Relaxed structures: F-43m BeSe(100) on Pbam PbZrO3(001)

10 cells of BeSe(100) on 2 of PbZrO3(001), with [02-1] along [100]; the film is strained by +2.4% and +2.0% in the plane and −1.8% along its normal. The learned potential PET-MAD placed the film on the substrate, for up to three pairs of terminations. DFT then relaxed up to 6 Å on each side of the interface, with the rest of the substrate held and the rest of the film rigid, and the same atoms of each slab alone.

The interface (70 Be, 144 O, 48 Pb, 70 Se and 48 Zr atoms), relaxed in r2SCAN+rVV10:
380
Lattice="11.761 0 0 0 11.8044 0 0 0 57.6" pbc="T T F"
Pb 0.816 1.592 7.078
Pb 6.697 1.592 7.078
Pb 3.759 4.315 7.077
Pb 9.639 4.315 7.077
Pb 1.85 7.668 7.419
Pb 7.73 7.668 7.419
O 4.185 7.847 7.381
O 10.065 7.847 7.381
O 1.24 9.854 7.38
O 7.12 9.854 7.38
Pb 4.792 10.034 7.414
Pb 10.672 10.034 7.414
O 4.606 2.264 7.544
O 10.486 2.264 7.544
O 1.671 3.641 7.543
O 7.551 3.641 7.543
O 0.28 0.316 8.97
O 6.161 0.316 8.97
O 3.228 5.578 8.976
O 9.108 5.578 8.976
O 0.258 6.092 9.212
O 6.138 6.092 9.212
O 3.192 11.617 9.208
O 9.073 11.617 9.208
Zr 4.489 7.271 9.347
Zr 10.369 7.271 9.347
Zr 1.544 10.436 9.346
Zr 7.425 10.436 9.346
Zr 4.364 1.495 9.481
Zr 10.244 1.495 9.481
Zr 1.427 4.406 9.48
Zr 7.307 4.406 9.48
O 2.529 8.52 9.486
O 8.41 8.52 9.486
O 5.467 9.186 9.485
O 11.347 9.186 9.485
O 2.973 2.888 9.987
O 8.853 2.888 9.987
O 0.034 3.013 9.985
O 5.915 3.013 9.985
O 4.12 7.146 11.41
O 10.001 7.146 11.41
O 1.182 10.557 11.409
O 7.062 10.557 11.409
O 4.71 1.018 11.49
O 10.591 1.018 11.49
Pb 1.242 1.543 11.468
Pb 7.123 1.543 11.468
Pb 4.179 4.365 11.468
Pb 10.06 4.365 11.468
O 1.774 4.884 11.491
O 7.654 4.884 11.491
Pb 1.685 7.46 11.478
Pb 7.566 7.46 11.478
Pb 4.629 10.252 11.48
Pb 10.509 10.252 11.48
O 0.182 2.816 13.252
O 6.062 2.816 13.252
O 3.122 3.086 13.252
O 9.002 3.086 13.252
O 2.759 8.718 13.252
O 8.639 8.718 13.252
O 5.699 8.989 13.252
O 11.579 8.989 13.252
Zr 4.36 1.469 13.517
Zr 10.241 1.469 13.517
Zr 1.42 4.433 13.517
Zr 7.301 4.433 13.517
Zr 4.46 7.371 13.517
Zr 10.341 7.371 13.517
Zr 1.52 10.335 13.517
Zr 7.401 10.335 13.517
O 2.94 0 13.698
O 8.821 0 13.698
O 0 5.902 13.698
O 5.88 5.902 13.698
O 0 0 13.905
O 5.88 0 13.905
O 2.94 5.902 13.905
O 8.821 5.902 13.905
Pb 1.189 1.45 15.562
Pb 7.069 1.45 15.562
O 4.562 1.858 15.562
O 10.443 1.858 15.562
O 1.622 4.045 15.562
O 7.502 4.045 15.562
Pb 4.129 4.452 15.562
Pb 10.009 4.452 15.562
Pb 1.752 7.352 15.562
Pb 7.632 7.352 15.562
O 4.259 7.76 15.562
O 10.139 7.76 15.562
O 1.319 9.947 15.562
O 7.199 9.947 15.562
Pb 4.692 10.354 15.562
Pb 10.572 10.354 15.562
O 0 0 17.22
O 5.88 0 17.22
O 2.94 5.902 17.22
O 8.821 5.902 17.22
O 2.94 0 17.427
O 8.821 0 17.427
O 0 5.902 17.427
O 5.88 5.902 17.427
Zr 4.36 1.469 17.608
Zr 10.241 1.469 17.608
Zr 1.42 4.433 17.608
Zr 7.301 4.433 17.608
Zr 4.46 7.371 17.608
Zr 10.341 7.371 17.608
Zr 1.52 10.335 17.608
Zr 7.401 10.335 17.608
O 0.182 2.816 17.873
O 6.062 2.816 17.873
O 3.122 3.086 17.873
O 9.002 3.086 17.873
O 2.759 8.718 17.873
O 8.639 8.718 17.873
O 5.699 8.989 17.873
O 11.579 8.989 17.873
O 4.705 1.11 19.659
O 10.585 1.11 19.659
Pb 1.231 1.52 19.659
Pb 7.112 1.52 19.659
Pb 4.172 4.382 19.659
Pb 10.052 4.382 19.659
O 1.764 4.792 19.659
O 7.645 4.792 19.659
O 4.116 7.013 19.659
O 9.997 7.013 19.659
Pb 1.709 7.422 19.659
Pb 7.589 7.422 19.659
Pb 4.649 10.284 19.659
Pb 10.53 10.284 19.659
O 1.176 10.694 19.659
O 7.056 10.694 19.659
O 0.182 2.816 21.445
O 6.062 2.816 21.445
O 3.122 3.086 21.445
O 9.002 3.086 21.445
O 2.759 8.718 21.445
O 8.639 8.718 21.445
O 5.699 8.989 21.445
O 11.579 8.989 21.445
Zr 4.36 1.469 21.71
Zr 10.241 1.469 21.71
Zr 1.42 4.433 21.71
Zr 7.301 4.433 21.71
Zr 4.46 7.371 21.71
Zr 10.341 7.371 21.71
Zr 1.52 10.335 21.71
Zr 7.401 10.335 21.71
O 2.94 0 21.89
O 8.821 0 21.89
O 0 5.902 21.89
O 5.88 5.902 21.89
O 0 0 22.098
O 5.88 0 22.098
O 2.94 5.902 22.098
O 8.821 5.902 22.098
Pb 1.189 1.45 23.755
Pb 7.069 1.45 23.755
O 4.562 1.858 23.755
O 10.443 1.858 23.755
O 1.622 4.045 23.755
O 7.502 4.045 23.755
Pb 4.129 4.452 23.755
Pb 10.009 4.452 23.755
Pb 1.752 7.352 23.755
Pb 7.632 7.352 23.755
O 4.259 7.76 23.755
O 10.139 7.76 23.755
O 1.319 9.947 23.755
O 7.199 9.947 23.755
Pb 4.692 10.354 23.755
Pb 10.572 10.354 23.755
O 0 0 25.413
O 5.88 0 25.413
O 2.94 5.902 25.413
O 8.821 5.902 25.413
O 5.906 5.938 25.59
O 11.742 5.871 25.62
O 8.833 11.802 25.603
O 2.884 0.066 25.758
Zr 4.409 1.518 25.816
Zr 10.255 1.458 25.771
Zr 1.464 4.441 25.801
Zr 7.289 4.458 25.793
Zr 10.342 7.348 25.784
Zr 4.423 7.373 25.806
Zr 1.521 10.289 25.793
Zr 7.39 10.358 25.779
O 0.193 2.786 25.974
O 3.045 2.999 26.042
O 2.862 8.815 26.007
O 6.069 2.843 26.078
O 8.996 3.073 26.111
O 8.667 8.758 26.116
O 5.759 8.966 26.077
O 11.575 8.97 26.083
Pb 1.469 1.562 27.602
O 1.161 10.704 27.837
O 4.674 1.122 27.881
O 10.635 1.191 27.853
Pb 10.165 4.263 27.877
O 1.513 4.441 27.9
O 7.621 4.842 27.87
O 9.968 6.983 27.85
O 4.333 7.231 27.883
Pb 7.411 7.572 27.857
Pb 4.545 10.182 27.864
Pb 10.42 10.159 27.89
O 7.087 10.702 27.861
Pb 7.286 1.671 28.006
Pb 4.375 4.412 28.404
Pb 1.487 7.327 28.374
O 8.913 2.983 29.506
O 11.641 8.844 29.543
O 5.993 2.944 29.585
O 8.705 8.83 29.608
O 5.785 8.951 29.654
Zr 4.446 1.323 29.822
Zr 10.39 1.375 29.788
Zr 7.433 4.538 29.818
O 0.06 5.993 29.816
Zr 10.182 7.28 29.772
Zr 4.417 7.405 29.833
O 2.765 8.776 29.838
Zr 1.417 10.447 29.76
Zr 7.351 10.476 29.795
O 2.964 11.743 29.798
O 3.106 3.001 29.89
Zr 1.433 4.344 29.853
O 2.929 5.896 29.929
O 8.81 0.065 29.969
O 0.011 2.928 30.008
O 5.807 5.817 29.953
O 11.741 11.742 30.339
O 5.912 0.032 30.37
O 8.829 5.896 30.406
Se 2.787 0.708 32.647
Se 7.796 2.926 32.591
Se 9.891 9.963 32.577
Se 0.395 5.339 32.658
Se 5.492 7.623 32.665
Be 7.18 1.631 34.068
Be 8.104 4.288 34.109
Be 4.857 6.328 34.136
Be 0.99 6.619 34.141
Be 9.501 8.693 34.14
Be 5.719 9.033 34.143
Be 2.484 11.139 34.132
Be 10.383 11.289 34.074
Be 3.327 1.943 34.183
Be 0.096 3.988 34.177
Se 8.786 0.579 35.23
Se 5.278 1.788 35.24
Se 2.925 6.497 35.238
Se 4.087 10.052 35.239
Se 0.543 11.207 35.237
Se 1.723 2.978 35.299
Se 9.963 4.131 35.31
Se 6.462 5.291 35.263
Se 11.139 7.671 35.275
Se 7.609 8.857 35.301
Be 4.707 0.006 36.529
Be 1.108 1.182 36.534
Be 9.394 2.334 36.54
Be 5.839 3.546 36.545
Be 3.475 8.281 36.527
Be 11.753 9.441 36.537
Be 8.181 10.644 36.546
Be 2.349 4.731 36.554
Be 10.533 5.919 36.561
Be 7.047 7.07 36.551
Se 2.91 0.593 37.783
Se 11.139 1.768 37.814
Se 7.616 2.946 37.8
Se 4.093 4.136 37.813
Se 0.563 5.323 37.805
Se 8.788 6.497 37.822
Se 5.256 7.676 37.791
Se 1.737 8.858 37.806
Se 9.969 10.041 37.797
Se 6.436 11.223 37.812
Be 10.555 0.004 39.063
Be 7.026 1.184 39.063
Be 3.498 2.365 39.063
Be 11.731 3.545 39.063
Be 8.203 4.726 39.063
Be 4.674 5.906 39.063
Be 1.146 7.087 39.063
Be 9.379 8.267 39.063
Be 5.85 9.447 39.063
Be 2.322 10.628 39.063
Se 8.791 0.594 40.329
Se 5.262 1.775 40.329
Se 1.734 2.955 40.329
Se 9.967 4.136 40.329
Se 6.438 5.316 40.329
Se 2.91 6.496 40.329
Se 11.143 7.677 40.329
Se 7.614 8.857 40.329
Se 4.086 10.038 40.329
Se 0.558 11.218 40.329
Be 4.674 0.004 41.595
Be 1.146 1.184 41.595
Be 9.379 2.365 41.595
Be 5.85 3.545 41.595
Be 2.322 4.726 41.595
Be 10.555 5.906 41.595
Be 7.026 7.087 41.595
Be 3.498 8.267 41.595
Be 11.731 9.447 41.595
Be 8.203 10.628 41.595
Se 2.91 0.594 42.861
Se 11.143 1.775 42.861
Se 7.614 2.955 42.861
Se 4.086 4.136 42.861
Se 0.558 5.316 42.861
Se 8.791 6.496 42.861
Se 5.262 7.677 42.861
Se 1.734 8.857 42.861
Se 9.967 10.038 42.861
Se 6.438 11.218 42.861
Be 10.555 0.004 44.126
Be 7.026 1.184 44.126
Be 3.498 2.365 44.126
Be 11.731 3.545 44.126
Be 8.203 4.726 44.126
Be 4.674 5.906 44.126
Be 1.146 7.087 44.126
Be 9.379 8.267 44.126
Be 5.85 9.447 44.126
Be 2.322 10.628 44.126
Se 8.791 0.593 45.392
Se 5.262 1.774 45.373
Se 1.734 2.954 45.392
Se 9.967 4.135 45.373
Se 6.438 5.315 45.392
Se 2.91 6.495 45.373
Se 11.143 7.676 45.392
Se 7.614 8.856 45.373
Se 4.086 10.037 45.392
Se 0.558 11.217 45.373
Be 4.682 0.029 46.636
Be 1.138 1.159 46.636
Be 9.387 2.39 46.636
Be 5.842 3.52 46.636
Be 2.33 4.751 46.636
Be 10.547 5.881 46.636
Be 7.034 7.112 46.636
Be 3.49 8.242 46.636
Be 11.739 9.473 46.636
Be 8.194 10.602 46.636
Se 2.91 0.593 47.914
Se 11.142 1.772 47.913
Se 7.615 2.954 47.914
Se 4.086 4.133 47.913
Se 0.558 5.315 47.914
Se 8.79 6.494 47.913
Se 5.263 7.676 47.914
Se 1.734 8.855 47.913
Se 9.967 10.037 47.914
Se 6.438 11.216 47.913
Be 10.085 0.159 49.034
Be 7.49 1.028 49.032
Be 3.028 2.52 49.034
Be 0.433 3.389 49.032
Be 7.732 4.88 49.034
Be 5.138 5.75 49.032
Be 0.676 7.241 49.034
Be 9.842 8.111 49.032
Be 5.38 9.602 49.034
Be 2.786 10.472 49.032
Se 8.786 0.592 50.567
Se 1.73 2.953 50.567
Se 6.434 5.313 50.567
Se 11.138 7.674 50.567
Se 4.082 10.035 50.567

The strained slab of F-43m BeSe(100) alone (70 Be and 70 Se atoms), relaxed in r2SCAN+rVV10:
140
Lattice="11.761 0 0 0 11.8044 0 0 0 32" pbc="T T F"
Se 2.901 0.601 7.014
Se 7.605 2.962 7.014
Se 0.548 5.323 7.014
Se 5.253 7.684 7.014
Se 9.958 10.044 7.014
Be 7.173 1.652 8.53
Be 3.338 1.909 8.53
Be 0.117 4.014 8.53
Be 8.042 4.269 8.53
Be 4.821 6.375 8.53
Be 0.986 6.63 8.53
Be 9.525 8.735 8.53
Be 5.69 8.991 8.53
Be 2.469 11.096 8.53
Be 10.395 11.352 8.53
Se 8.784 0.6 9.668
Se 5.255 1.78 9.671
Se 1.727 2.962 9.668
Se 9.96 4.141 9.671
Se 6.432 5.322 9.668
Se 2.903 6.502 9.671
Se 11.136 7.683 9.668
Se 7.608 8.863 9.671
Se 4.08 10.044 9.668
Se 0.551 11.223 9.671
Be 4.694 0.001 10.949
Be 1.113 1.199 10.949
Be 9.399 2.361 10.949
Be 5.818 3.56 10.949
Be 2.342 4.723 10.949
Be 10.522 5.921 10.949
Be 7.047 7.083 10.949
Be 3.466 8.282 10.949
Be 11.751 9.444 10.949
Be 8.17 10.643 10.949
Se 2.904 0.599 12.2
Se 11.137 1.78 12.22
Se 7.608 2.96 12.199
Se 4.08 4.141 12.22
Se 0.552 5.321 12.199
Se 8.784 6.501 12.221
Se 5.256 7.682 12.2
Se 1.728 8.862 12.22
Se 9.96 10.043 12.2
Se 6.432 11.223 12.221
Be 10.549 0.009 13.468
Be 7.021 1.189 13.468
Be 3.493 2.37 13.468
Be 11.725 3.55 13.468
Be 8.197 4.731 13.468
Be 4.669 5.911 13.468
Be 1.14 7.091 13.468
Be 9.373 8.272 13.468
Be 5.845 9.452 13.468
Be 2.316 10.633 13.468
Se 8.785 0.599 14.733
Se 5.257 1.779 14.733
Se 1.728 2.96 14.733
Se 9.961 4.14 14.733
Se 6.433 5.321 14.733
Se 2.905 6.501 14.733
Se 11.137 7.682 14.733
Se 7.609 8.862 14.733
Se 4.081 10.043 14.733
Se 0.552 11.223 14.733
Be 4.669 0.009 15.999
Be 1.14 1.189 15.999
Be 9.373 2.37 15.999
Be 5.845 3.55 15.999
Be 2.316 4.731 15.999
Be 10.549 5.911 15.999
Be 7.021 7.091 15.999
Be 3.493 8.272 15.999
Be 11.725 9.452 15.999
Be 8.197 10.633 15.999
Se 2.905 0.599 17.265
Se 11.137 1.779 17.265
Se 7.609 2.96 17.265
Se 4.081 4.14 17.265
Se 0.552 5.321 17.265
Se 8.785 6.501 17.265
Se 5.257 7.682 17.265
Se 1.728 8.862 17.265
Se 9.961 10.043 17.265
Se 6.433 11.223 17.265
Be 10.549 0.009 18.531
Be 7.021 1.189 18.531
Be 3.493 2.37 18.531
Be 11.725 3.55 18.531
Be 8.197 4.731 18.531
Be 4.669 5.911 18.531
Be 1.14 7.091 18.531
Be 9.373 8.272 18.531
Be 5.845 9.452 18.531
Be 2.316 10.633 18.531
Se 8.785 0.598 19.796
Se 5.257 1.778 19.777
Se 1.728 2.959 19.796
Se 9.961 4.139 19.777
Se 6.433 5.32 19.796
Se 2.904 6.5 19.777
Se 11.137 7.681 19.796
Se 7.609 8.861 19.777
Se 4.081 10.042 19.796
Se 0.552 11.222 19.777
Be 4.677 0.034 21.04
Be 1.132 1.164 21.04
Be 9.381 2.395 21.04
Be 5.837 3.525 21.04
Be 2.325 4.756 21.04
Be 10.541 5.886 21.04
Be 7.029 7.117 21.04
Be 3.485 8.246 21.04
Be 11.733 9.478 21.04
Be 8.189 10.607 21.04
Se 2.905 0.598 22.319
Se 11.137 1.777 22.317
Se 7.609 2.959 22.319
Se 4.08 4.138 22.317
Se 0.553 5.319 22.319
Se 8.784 6.499 22.317
Se 5.257 7.68 22.319
Se 1.728 8.86 22.317
Se 9.961 10.041 22.319
Se 6.432 11.221 22.317
Be 10.079 0.164 23.438
Be 7.484 1.033 23.436
Be 3.022 2.524 23.438
Be 0.428 3.394 23.436
Be 7.727 4.885 23.438
Be 5.132 5.755 23.436
Be 0.67 7.246 23.438
Be 9.837 8.116 23.436
Be 5.375 9.607 23.438
Be 2.78 10.477 23.436
Se 8.781 0.597 24.971
Se 1.724 2.957 24.971
Se 6.428 5.318 24.971
Se 11.133 7.679 24.971
Se 4.076 10.04 24.971
